Relaxed structures from a DFT study of interstitial H in amorphous InGaZnO4

They can include metastable forms and reference structures, such as a clean host or a free molecule. Learned potentials proposed many of the starting structures, and made any amorphous part.

A periodic cell (Ga24HIn24O96Zn24, charge +1), relaxed in HSE06:
169
Lattice="12.747 0 0 0 12.747 0 0 0 12.747" pbc="T T T"
O 2.6 4.352 0.033
In 8.75 1.743 0.057
In 7.017 10.103 0.155
O 9.758 3.523 0.265
O 6.78 5.614 0.306
O 3.825 6.968 0.305
O 8.283 12.347 0.296
O 10.369 6.981 0.351
Zn 5.085 2.017 0.453
O 6.051 8.276 0.606
Ga 10.005 11.517 0.579
In 3.364 11.623 0.641
O 11.278 0.13 0.689
O 9.021 9.651 0.69
In 0.327 3.226 0.777
O 0.959 6.706 1.105
O 1.566 12.628 1.127
Zn 3.873 8.712 1.297
O 12.533 10.321 1.416
O 4.02 0.832 1.515
Zn 7.086 3.858 1.607
Zn 7.058 6.956 1.63
Zn 3.448 4.078 1.769
Zn 10.227 4.012 2.04
O 8.082 1.826 2.165
O 1.875 2.961 2.218
O 5.195 3.357 2.173
Ga 10.315 6.986 2.164
Zn 12.458 12.239 2.153
O 11.705 2.769 2.324
O 7.015 10.421 2.335
Ga 2.239 1.13 2.37
O 3.892 10.48 2.414
O 9.631 11.496 2.527
In 7.792 12.533 2.461
O 11.27 5.55 2.691
O 8.49 7.261 2.815
O 8.375 4.464 2.933
H 5.719 5.077 2.866
In 8.894 9.46 2.871
O 3.29 7.903 3.012
O 10.844 8.537 2.953
O 5.895 6.001 3.137
In 1.375 6.91 3.089
Ga 12.314 9.601 3.077
Zn 5.122 1.644 3.249
Ga 5.483 10.676 3.336
O 0.626 0.859 3.432
O 2.933 5.237 3.381
O 5.946 12.483 3.61
Ga 4.234 6.552 3.762
O 1.009 8.852 3.942
O 11.972 11.183 3.932
O 3.268 1.534 3.989
Ga 11.979 2.168 4.044
Zn 2.859 9.728 4.06
In 8.415 2.592 4.155
Ga 8.19 5.884 4.268
In 2.317 3.466 4.508
O 8.392 0.352 4.563
In 10.074 11.785 4.636
In 11.479 5.236 4.737
O 5.185 9.517 4.688
O 10.285 3.351 4.768
O 6.441 2.072 4.863
O 0.529 6.329 4.897
O 8.98 9.88 4.884
Zn 0.402 12.375 4.914
O 0.297 3.454 5.01
O 2.363 11.519 4.998
O 11.277 0.828 5.116
O 9.787 6.424 5.052
Ga 6.662 0.237 5.397
Ga 3.24 0.35 5.413
O 7.614 4.546 5.507
O 4.463 6.942 5.496
O 3.935 3.668 5.802
O 7.376 7.2 5.808
Zn 5.856 3.604 5.886
Ga 5.788 8.241 5.856
O 4.87 12.639 6.046
In 9.518 8.232 6.11
In 0.546 7.941 6.183
O 11.543 8.97 6.162
O 2.238 1.324 6.609
Zn 3.755 5.545 6.609
Zn 9.679 3.854 6.666
O 2.217 9.084 6.666
Zn 1.855 10.925 6.826
O 10.146 11.719 6.755
O 0.183 12.038 6.824
O 11.463 4.909 6.894
Ga 0.229 3.829 7.039
O 1.933 4.532 7.068
Ga 7.324 5.71 7.104
O 7.147 12.238 7.102
Zn 11.71 10.556 7.179
In 10.909 0.88 7.267
O 5.635 4.969 7.376
O 9.337 2.14 7.559
O 12.56 2.131 7.605
O 5.547 8.825 7.57
Ga 8.61 11.308 7.691
In 3.166 2.851 7.82
O 8.421 9.467 7.804
Ga 1.059 0.609 7.987
O 10.161 7.234 8.016
O 8.663 4.793 8.052
In 5.226 12.354 8.053
O 3.448 6.803 8.233
In 3.604 8.903 8.235
O 0.333 7.164 8.296
O 4.746 1.642 8.377
Ga 11.588 5.971 8.532
O 2.205 11.913 8.469
O 7.025 6.791 8.799
O 0.146 4.477 9.012
Zn 9.982 8.983 8.954
In 1.823 5.713 9.077
O 11.665 9.958 9.067
O 11.944 0.312 9.237
In 5.104 5.913 9.201
O 4.616 10.702 9.183
O 1.791 1.83 9.307
In 6.844 8.872 9.308
O 9.381 11.653 9.328
In 8.756 2.854 9.431
O 3.448 4.329 9.36
In 8.925 6.308 9.608
Zn 0.268 8.565 9.749
O 2.16 9.347 9.763
In 12.575 2.494 9.903
O 6.704 3.264 9.902
Ga 5.551 1.895 10.012
O 6.089 0.118 10.078
Ga 2.05 11.183 10.143
Ga 11.232 11.531 10.06
O 10.69 3.088 10.255
O 10.898 5.961 10.294
O 8.856 8.286 10.433
O 5.079 7.858 10.564
Zn 8.061 12.238 10.623
O 8.632 1.302 10.83
O 6.929 10.421 10.765
Ga 5.17 11.409 10.835
O 8.614 4.729 10.933
O 1.991 6.711 10.943
Zn 2.536 1.287 11.033
O 5.301 5.216 11.143
O 0.476 11.341 11.124
Zn 3.681 4.027 11.231
Zn 3.179 8.358 11.215
O 3.241 12.167 11.196
O 4.28 2.163 11.384
Ga 6.932 4.3 11.549
Ga 10.509 4.428 11.517
O 12.321 8.384 11.575
O 10.528 10.838 11.643
O 0.739 1.909 11.852
In 10.22 8.735 11.962
Ga 5.469 6.841 12.192
O 12.236 4.647 12.316
Zn 0.139 0.086 12.35
Zn 12.213 6.591 12.458
Zn 0.64 9.771 12.559
O 6.803 2.816 12.692
Ga 2.229 6.144 12.667
O 2.657 9.622 12.68
O 5.287 11.249 12.653

A periodic cell (Ga24HIn24O96Zn24, charge +1), relaxed in r2SCAN:
169
Lattice="12.747 0 0 0 12.747 0 0 0 12.747" pbc="T T T"
In 8.711 1.779 0.131
O 6.792 2.914 0.088
O 3.752 7.119 0.08
In 7.072 10.151 0.142
O 10.04 3.396 0.221
O 6.703 5.684 0.348
O 10.45 6.89 0.273
O 8.279 12.254 0.251
Zn 5.063 2.03 0.487
O 6.017 8.339 0.574
Ga 10.043 11.461 0.569
In 3.329 11.652 0.642
O 11.249 0.152 0.654
O 9.071 9.598 0.679
In 12.64 3.069 0.767
O 1.003 6.682 1.117
Zn 3.835 8.716 1.246
O 1.467 12.508 1.202
O 12.306 10.326 1.308
O 3.928 0.808 1.518
Zn 7.063 7.075 1.626
Zn 3.24 3.857 1.753
Zn 6.667 4.195 1.766
O 1.607 2.858 1.989
Zn 10.028 3.965 2.063
Ga 10.398 6.906 2.09
O 8.128 1.7 2.176
O 5.015 3.25 2.178
Zn 12.331 12.267 2.187
O 7.053 10.396 2.306
Ga 2.089 1.124 2.354
O 11.404 2.603 2.391
O 3.884 10.426 2.474
O 9.667 11.445 2.526
In 7.797 12.452 2.471
O 11.266 5.409 2.621
O 8.617 7.241 2.667
In 8.957 9.374 2.847
O 8.264 4.381 2.888
O 3.458 7.68 2.88
O 10.918 8.418 2.982
Ga 12.295 9.573 2.98
In 1.528 6.839 3.1
Zn 5.04 1.563 3.24
O 6.268 6.248 3.308
Ga 5.524 10.585 3.312
O 0.517 0.864 3.475
O 2.753 4.934 3.451
O 5.884 12.383 3.646
O 1.074 8.852 3.74
H 3.633 5.178 3.771
Ga 4.943 7.379 3.834
Zn 2.54 10.039 3.82
O 11.987 11.128 3.922
O 3.166 1.538 3.973
Ga 11.808 2.136 4.107
In 8.349 2.533 4.127
Ga 8.028 5.866 4.153
O 5.636 9.107 4.423
O 8.341 0.265 4.588
In 11.434 5.22 4.692
In 10.046 11.708 4.658
O 6.364 1.999 4.834
In 2.191 3.304 4.838
O 10.2 3.295 4.796
O 0.513 6.341 4.856
O 8.975 9.807 4.871
O 0.136 3.434 5.02
O 9.689 6.344 4.956
O 2.272 11.554 5.004
Zn 0.301 12.398 4.957
O 11.202 0.753 5.183
Ga 6.613 0.179 5.415
Ga 3.199 0.353 5.408
O 7.609 4.506 5.519
O 4.566 7.065 5.594
O 3.987 3.683 5.836
Zn 5.887 3.576 5.863
O 7.476 7.209 5.984
In 9.546 8.146 6.067
Ga 5.971 8.262 6.092
O 11.566 8.938 6.107
O 4.795 12.555 6.059
In 0.568 7.892 6.209
O 2.18 1.401 6.547
Zn 3.867 5.564 6.534
Zn 9.608 3.813 6.644
O 2.205 9.086 6.688
O 10.109 11.643 6.781
O 1.876 4.415 6.949
O 11.392 4.931 6.875
Zn 1.806 10.904 6.856
O 0.155 12.014 6.854
Ga 0.125 3.816 7.068
Ga 7.363 5.66 7.12
O 7.082 12.204 7.127
Zn 11.691 10.502 7.162
In 10.819 0.828 7.34
O 5.665 4.943 7.39
O 9.234 2.098 7.552
O 12.489 2.106 7.608
O 5.551 9.09 7.619
Ga 8.565 11.312 7.747
In 3.174 2.856 7.858
O 8.379 9.48 7.863
Ga 1.005 0.628 7.997
O 10.132 7.235 7.994
O 8.672 4.755 8.106
In 5.156 12.318 8.092
O 3.442 6.784 8.167
O 0.319 7.157 8.278
In 3.594 8.891 8.278
O 4.756 1.638 8.378
O 2.227 11.971 8.436
Ga 11.551 5.977 8.507
O 7.013 6.81 8.787
Zn 9.959 8.972 8.943
O 0.129 4.481 8.973
In 1.811 5.712 9.056
O 11.644 9.933 9.053
O 11.95 0.307 9.245
In 5.109 5.912 9.184
O 1.781 1.853 9.303
O 4.472 10.737 9.302
O 9.386 11.764 9.337
In 8.713 2.852 9.438
O 3.445 4.35 9.35
In 6.854 8.882 9.381
In 8.895 6.307 9.635
Zn 0.261 8.556 9.741
O 2.129 9.351 9.772
In 12.548 2.501 9.928
Ga 5.558 1.886 10.028
O 6.678 3.292 9.956
O 6.093 0.117 10.092
Ga 2.103 11.21 10.12
Ga 11.25 11.517 10.056
O 10.662 3.167 10.151
O 10.897 6.014 10.272
O 8.834 8.289 10.448
O 5.07 7.906 10.483
Zn 8.09 12.263 10.701
O 6.926 10.469 10.777
O 8.584 1.353 10.896
O 1.883 6.709 10.91
Ga 5.164 11.441 10.894
O 8.618 4.769 11.035
Zn 2.491 1.343 11.074
O 5.33 5.263 11.13
O 0.481 11.324 11.073
Zn 3.755 4.025 11.208
Zn 3.11 8.361 11.235
O 3.208 12.232 11.233
O 4.284 2.149 11.4
Ga 10.537 4.471 11.476
Ga 6.927 4.32 11.62
O 12.354 8.377 11.565
O 10.529 10.81 11.609
O 0.653 1.846 11.835
In 10.262 8.69 11.95
Ga 5.461 6.902 12.149
O 12.321 4.62 12.183
Zn 0.128 0.013 12.345
Zn 12.306 6.56 12.397
Zn 0.605 9.806 12.541
Ga 2.22 6.102 12.626
O 2.742 4.383 12.738
O 2.599 9.685 12.712
O 5.272 11.26 12.709

A periodic cell (Ga24HIn24O96Zn24, charge +1), relaxed in HSE06:
169
Lattice="12.747 0 0 0 12.747 0 0 0 12.747" pbc="T T T"
In 8.765 1.729 0.146
O 6.811 2.811 0.08
O 2.973 4.511 0.064
O 3.84 7.31 0.079
In 7.145 10.147 0.083
O 10.059 3.381 0.241
O 6.53 8.171 0.223
O 10.51 6.885 0.29
O 8.303 12.19 0.257
O 6.602 5.502 0.42
Zn 5.055 1.994 0.494
O 11.202 0.201 0.65
Ga 10.15 11.367 0.597
In 3.318 11.634 0.614
O 9.137 9.594 0.694
In 12.604 3.054 0.752
O 1.076 6.703 1.115
O 12.036 10.402 1.18
O 1.433 12.46 1.244
Zn 3.356 8.71 1.395
O 3.917 0.74 1.512
Zn 7.212 6.93 1.521
O 1.632 2.798 1.825
Zn 3.244 3.848 1.82
Zn 6.672 4.081 1.798
Zn 10.047 3.969 2.084
Ga 10.456 6.91 2.101
O 8.171 1.641 2.176
O 5.01 3.163 2.198
Zn 12.27 12.416 2.215
Ga 2.093 1.111 2.337
O 7.039 10.338 2.256
O 11.42 2.604 2.41
In 7.808 12.398 2.441
O 3.852 10.398 2.476
O 9.656 11.413 2.553
O 11.303 5.412 2.664
O 8.68 7.2 2.659
In 8.949 9.334 2.837
Ga 12.251 9.647 2.849
O 8.276 4.324 2.919
O 3.446 7.482 2.874
O 10.946 8.43 2.984
In 1.458 6.834 3.128
Zn 5.04 1.508 3.26
O 6.338 6.269 3.286
O 1.133 8.95 3.326
Ga 5.518 10.538 3.264
O 0.534 0.924 3.502
O 2.637 4.866 3.507
O 5.9 12.33 3.634
H 3.474 5.21 3.835
Ga 4.972 7.332 3.799
Zn 2.45 10.192 3.812
O 12.016 11.17 3.861
O 3.157 1.537 3.974
Ga 11.803 2.176 4.138
In 8.381 2.465 4.114
Ga 8.04 5.834 4.151
O 5.613 9.073 4.388
O 8.342 0.234 4.574
In 10.048 11.688 4.641
In 11.433 5.239 4.73
O 6.397 1.984 4.834
O 10.191 3.29 4.813
In 2.193 3.26 4.937
O 0.466 6.46 4.889
O 9.004 9.776 4.851
O 0.133 3.47 5.034
O 9.682 6.333 4.976
Zn 0.283 12.435 4.962
O 2.26 11.597 5.057
O 11.189 0.759 5.17
Ga 6.621 0.161 5.396
Ga 3.205 0.384 5.433
O 7.61 4.521 5.552
O 4.583 7.022 5.558
Zn 5.906 3.571 5.869
O 4.004 3.658 5.889
O 7.478 7.228 6.01
In 9.547 8.136 6.069
Ga 5.949 8.244 6.066
O 11.575 8.936 6.132
O 4.802 12.595 6.066
In 0.538 7.87 6.37
Zn 3.87 5.558 6.547
O 2.18 1.435 6.555
Zn 9.567 3.827 6.651
O 2.164 9.091 6.748
O 10.099 11.661 6.75
O 0.143 12.03 6.848
O 11.397 4.939 6.896
Zn 1.793 10.917 6.892
O 1.876 4.391 6.957
Ga 0.123 3.828 7.095
Ga 7.362 5.682 7.135
O 7.082 12.201 7.111
Zn 11.669 10.527 7.15
In 10.799 0.84 7.325
O 5.665 4.976 7.411
O 9.236 2.112 7.578
O 12.469 2.116 7.596
O 5.535 9.068 7.595
Ga 8.567 11.316 7.728
In 3.176 2.869 7.907
O 8.392 9.494 7.856
Ga 0.971 0.647 8.003
O 10.136 7.226 7.992
O 8.656 4.765 8.136
In 5.19 12.359 8.092
O 3.386 6.785 8.151
In 3.608 8.888 8.317
O 4.748 1.649 8.421
O 0.305 7.142 8.361
Ga 11.528 5.962 8.538
O 2.185 12.005 8.45
O 7.022 6.835 8.804
Zn 9.967 8.957 8.933
O 0.14 4.485 8.99
O 11.639 9.953 9.033
In 1.81 5.715 9.132
O 11.935 0.326 9.221
In 5.091 5.983 9.156
O 1.758 1.876 9.3
In 6.866 8.89 9.343
O 4.471 10.784 9.256
O 9.393 11.81 9.29
O 3.444 4.375 9.381
In 8.721 2.841 9.468
In 8.878 6.299 9.66
Zn 0.25 8.609 9.75
O 2.124 9.395 9.783
In 12.525 2.499 9.926
O 6.703 3.265 10.01
Ga 11.223 11.535 10.03
O 6.095 0.122 10.117
Ga 5.561 1.882 10.068
Ga 2.072 11.251 10.125
O 10.66 3.19 10.158
O 10.875 6.005 10.282
O 4.987 7.962 10.369
O 8.861 8.285 10.432
O 6.951 10.479 10.716
Zn 8.133 12.257 10.707
O 8.651 1.337 10.914
Ga 5.193 11.402 10.861
O 1.928 6.716 10.966
Zn 2.48 1.364 11.068
O 8.619 4.79 11.086
O 5.413 5.348 11.075
O 0.441 11.373 11.054
Zn 3.85 4.073 11.226
Zn 3.102 8.432 11.248
O 3.18 12.242 11.244
O 4.268 2.172 11.41
Ga 10.533 4.478 11.499
O 12.333 8.379 11.551
O 10.496 10.806 11.56
Ga 6.942 4.291 11.677
O 0.624 1.85 11.815
In 10.252 8.661 11.947
Ga 5.503 6.949 12.087
O 12.318 4.618 12.196
Zn 0.106 0.036 12.366
Zn 12.37 6.56 12.401
Zn 0.475 9.882 12.496
Ga 2.357 6.175 12.677
O 2.438 9.721 12.745
O 5.224 11.095 12.653

A periodic cell (Ga24HIn24O96Zn24, charge +1), relaxed in r2SCAN:
169
Lattice="12.747 0 0 0 12.747 0 0 0 12.747" pbc="T T T"
In 8.687 1.825 0.123
O 6.794 2.952 0.074
O 9.964 3.459 0.219
In 7.058 10.149 0.175
O 6.774 5.739 0.28
O 10.428 6.928 0.289
O 3.806 6.981 0.273
O 8.269 12.287 0.253
Zn 5.082 2.061 0.483
O 5.977 8.36 0.587
Ga 10.013 11.513 0.567
O 11.297 0.111 0.693
O 9.065 9.63 0.691
In 3.36 11.613 0.669
In 0.186 3.198 0.792
O 0.988 6.648 1.133
O 1.532 12.61 1.121
Zn 3.914 8.709 1.31
O 12.57 10.289 1.425
O 3.977 0.824 1.502
Zn 6.988 7.121 1.663
Zn 3.39 4.042 1.751
Zn 6.735 4.254 1.767
Zn 10.128 3.989 2.039
Ga 10.348 6.955 2.108
O 8.157 1.732 2.178
O 1.8 2.961 2.216
O 5.088 3.27 2.172
Zn 12.45 12.205 2.165
Ga 2.203 1.126 2.353
O 11.613 2.729 2.356
O 3.882 10.449 2.43
O 7.035 10.385 2.375
O 9.667 11.478 2.524
In 7.8 12.481 2.48
O 11.273 5.492 2.641
O 8.556 7.285 2.706
O 8.344 4.424 2.886
In 8.968 9.423 2.864
O 3.435 7.805 3.007
O 10.928 8.469 2.967
In 1.52 6.86 3.104
Ga 12.384 9.555 3.085
Zn 5.104 1.579 3.226
O 6.187 6.083 3.19
Ga 5.477 10.662 3.335
O 0.608 0.842 3.441
O 3.026 5.177 3.423
O 5.922 12.469 3.617
Ga 4.469 6.436 3.695
O 11.996 11.132 3.947
O 3.252 1.512 3.994
O 1.096 8.807 3.967
Ga 11.939 2.144 4.064
In 8.36 2.597 4.123
Ga 7.986 5.895 4.164
Zn 2.984 9.637 4.165
In 2.318 3.405 4.495
O 8.374 0.33 4.593
In 10.078 11.765 4.647
In 11.369 5.247 4.697
O 5.098 9.554 4.731
O 10.258 3.32 4.782
O 6.384 2.058 4.865
O 0.509 6.307 4.897
O 8.96 9.876 4.878
Zn 0.417 12.345 4.916
O 0.281 3.425 5.02
O 9.649 6.386 4.993
O 2.366 11.494 5
O 11.282 0.792 5.144
Ga 6.649 0.226 5.415
Ga 3.233 0.321 5.42
O 7.559 4.525 5.495
O 4.482 6.903 5.458
O 7.346 7.234 5.837
Zn 5.812 3.562 5.924
Ga 5.747 8.24 5.856
O 3.83 3.616 5.979
H 1.298 5.516 5.952
In 0.545 8.02 6.118
In 9.455 8.203 6.079
O 11.502 8.97 6.113
O 4.862 12.63 6.075
O 2.223 1.299 6.632
Zn 9.599 3.831 6.629
Zn 3.798 5.556 6.612
O 2.277 9.072 6.626
O 1.71 4.968 6.704
Zn 1.881 10.907 6.833
O 10.146 11.702 6.776
O 0.198 11.992 6.827
O 11.41 4.912 6.863
Ga 0.164 3.809 7.001
Ga 7.322 5.709 7.074
O 7.15 12.235 7.124
Zn 11.703 10.533 7.159
In 10.882 0.879 7.287
O 5.638 4.949 7.38
O 9.29 2.124 7.557
O 12.569 2.116 7.601
O 5.543 8.855 7.563
Ga 8.616 11.332 7.741
O 8.413 9.493 7.837
In 3.235 2.699 7.887
Ga 1.028 0.559 8.019
O 8.648 4.783 8.048
O 10.127 7.244 7.969
In 5.25 12.303 8.085
O 3.463 6.803 8.224
O 0.309 7.21 8.264
In 3.615 8.913 8.265
O 4.872 1.609 8.403
Ga 11.563 6.008 8.448
O 2.245 11.897 8.469
O 7.026 6.798 8.787
O 0.246 4.445 8.889
Zn 9.984 8.975 8.938
In 1.802 5.805 9.073
O 11.657 9.955 9.053
O 11.995 0.303 9.226
In 5.124 5.913 9.199
O 4.628 10.674 9.245
O 1.824 1.782 9.33
O 3.362 4.311 9.255
In 6.842 8.887 9.317
In 8.748 2.874 9.438
O 9.404 11.745 9.358
In 8.922 6.302 9.604
Zn 0.253 8.587 9.741
O 2.148 9.335 9.768
In 12.618 2.516 9.912
O 6.698 3.305 9.943
O 6.139 0.094 10.128
Ga 5.627 1.867 10.072
Ga 11.256 11.532 10.062
O 10.721 3.135 10.162
O 10.938 5.966 10.219
Ga 2.076 11.178 10.155
O 8.868 8.28 10.425
O 5.064 7.868 10.536
Zn 8.104 12.259 10.713
O 6.949 10.417 10.788
O 8.59 1.365 10.888
O 1.975 6.718 10.95
Ga 5.194 11.406 10.888
O 8.641 4.743 10.972
Zn 2.54 1.276 11.104
O 5.258 5.21 11.14
O 0.481 11.328 11.111
Zn 3.664 4 11.153
Zn 3.169 8.358 11.242
O 3.254 12.166 11.215
O 4.298 2.157 11.388
Ga 10.562 4.446 11.474
Ga 6.935 4.344 11.594
O 12.359 8.381 11.572
O 10.548 10.829 11.634
O 0.731 1.895 11.859
In 10.248 8.717 11.95
O 12.337 4.651 12.199
Ga 5.453 6.878 12.17
Zn 0.14 0.063 12.346
Zn 12.284 6.586 12.441
Zn 0.664 9.764 12.561
O 2.634 4.312 12.735
Ga 2.239 6.095 12.66
O 2.665 9.623 12.684
O 5.31 11.295 12.706

A periodic cell (Ga24HIn24O96Zn24, charge +1), relaxed in HSE06:
169
Lattice="12.747 0 0 0 12.747 0 0 0 12.747" pbc="T T T"
In 8.666 1.835 0.123
O 6.79 2.957 0.065
O 9.939 3.46 0.22
O 3.798 7.014 0.216
In 7.047 10.146 0.172
O 6.754 5.734 0.276
O 10.429 6.962 0.308
O 8.266 12.299 0.26
Zn 5.07 2.063 0.481
O 5.984 8.357 0.58
Ga 10.001 11.525 0.56
O 11.308 0.087 0.702
O 9.054 9.647 0.682
In 3.368 11.612 0.666
In 0.178 3.182 0.786
O 1.553 12.617 1.11
O 1.008 6.625 1.151
Zn 3.916 8.711 1.302
O 3.985 0.812 1.518
O 12.624 10.277 1.457
Zn 6.98 7.107 1.664
Zn 3.377 4.039 1.768
Zn 6.729 4.245 1.756
Zn 10.127 3.994 2.034
Ga 10.332 6.968 2.122
O 8.144 1.724 2.174
O 1.791 2.95 2.192
O 5.082 3.261 2.162
Zn 12.471 12.183 2.16
Ga 2.207 1.129 2.349
O 11.618 2.736 2.352
O 7.036 10.392 2.37
O 3.898 10.45 2.43
O 9.659 11.479 2.524
In 7.805 12.48 2.482
O 11.241 5.503 2.656
O 8.546 7.303 2.707
O 8.328 4.42 2.891
In 8.966 9.434 2.856
O 3.432 7.783 2.989
O 10.92 8.485 2.961
In 1.522 6.858 3.117
Ga 12.384 9.55 3.105
Zn 5.1 1.578 3.231
O 6.179 6.091 3.204
Ga 5.488 10.661 3.342
O 0.614 0.832 3.43
O 3.022 5.168 3.447
O 5.937 12.464 3.623
Ga 4.463 6.436 3.709
O 3.244 1.527 4.003
Ga 11.96 2.137 4.047
O 1.103 8.799 3.975
O 11.988 11.125 3.958
In 8.364 2.592 4.105
Zn 2.979 9.655 4.134
Ga 7.974 5.891 4.167
In 2.329 3.41 4.525
O 8.381 0.333 4.583
In 10.077 11.768 4.641
In 11.347 5.249 4.699
O 5.103 9.549 4.73
O 10.24 3.328 4.78
O 6.402 2.067 4.864
O 0.485 6.317 4.89
O 8.981 9.873 4.868
Zn 0.417 12.341 4.909
O 0.294 3.407 5.013
O 9.636 6.395 4.986
O 2.379 11.505 5.008
O 11.277 0.8 5.127
Ga 6.658 0.237 5.408
Ga 3.24 0.332 5.428
O 7.551 4.541 5.506
O 4.473 6.904 5.466
Zn 5.818 3.573 5.931
H 1.28 5.514 5.938
O 7.342 7.246 5.85
Ga 5.739 8.238 5.867
O 3.835 3.609 6.006
In 0.541 8.01 6.128
In 9.46 8.203 6.065
O 11.508 8.958 6.131
O 4.872 12.655 6.079
O 2.235 1.295 6.649
Zn 9.585 3.83 6.632
Zn 3.793 5.556 6.631
O 1.703 4.962 6.669
O 2.241 9.07 6.672
Zn 1.879 10.915 6.829
O 10.143 11.718 6.767
O 0.193 11.996 6.816
O 11.413 4.907 6.852
Ga 0.164 3.806 6.991
Ga 7.326 5.721 7.08
O 7.156 12.238 7.114
Zn 11.693 10.54 7.156
In 10.893 0.885 7.263
O 5.639 4.977 7.394
O 9.317 2.127 7.578
O 12.571 2.112 7.592
O 5.526 8.833 7.58
Ga 8.621 11.337 7.737
O 8.41 9.504 7.835
In 3.239 2.686 7.905
Ga 1.021 0.551 8.019
O 10.122 7.237 7.955
O 8.643 4.788 8.052
In 5.272 12.313 8.078
O 3.446 6.804 8.243
O 0.306 7.194 8.268
In 3.605 8.912 8.275
O 4.865 1.597 8.425
Ga 11.559 6.005 8.434
O 2.211 11.886 8.48
O 7.044 6.809 8.797
O 0.255 4.431 8.872
Zn 9.983 8.964 8.925
O 11.652 9.954 9.05
In 1.794 5.794 9.086
O 11.988 0.298 9.212
O 3.35 4.309 9.244
In 5.13 5.956 9.19
O 4.619 10.702 9.22
O 1.814 1.777 9.328
In 6.856 8.883 9.308
O 9.399 11.739 9.355
In 8.768 2.863 9.451
In 8.932 6.297 9.602
Zn 0.253 8.584 9.747
O 2.158 9.332 9.783
In 12.617 2.504 9.894
O 6.725 3.275 9.95
O 6.15 0.085 10.13
Ga 5.639 1.855 10.081
Ga 11.249 11.527 10.052
O 10.732 3.118 10.18
O 10.936 5.937 10.197
Ga 2.074 11.174 10.163
O 8.895 8.269 10.424
O 5.073 7.869 10.525
Zn 8.108 12.263 10.714
O 6.937 10.394 10.783
O 8.604 1.366 10.901
Ga 5.195 11.397 10.871
O 8.646 4.749 10.97
O 1.946 6.703 10.953
Zn 2.542 1.274 11.095
Zn 3.698 4.011 11.138
O 5.288 5.22 11.105
O 0.48 11.329 11.112
O 3.253 12.164 11.213
Zn 3.16 8.344 11.254
O 4.303 2.157 11.382
Ga 10.566 4.435 11.476
Ga 6.944 4.342 11.582
O 12.349 8.386 11.58
O 10.546 10.835 11.632
O 0.719 1.902 11.849
In 10.245 8.73 11.954
O 12.316 4.655 12.237
Ga 5.461 6.884 12.155
Zn 0.144 0.066 12.347
Zn 12.279 6.596 12.481
Zn 0.664 9.77 12.563
O 2.685 4.327 12.73
Ga 2.243 6.089 12.659
O 2.671 9.638 12.688
O 5.306 11.282 12.688
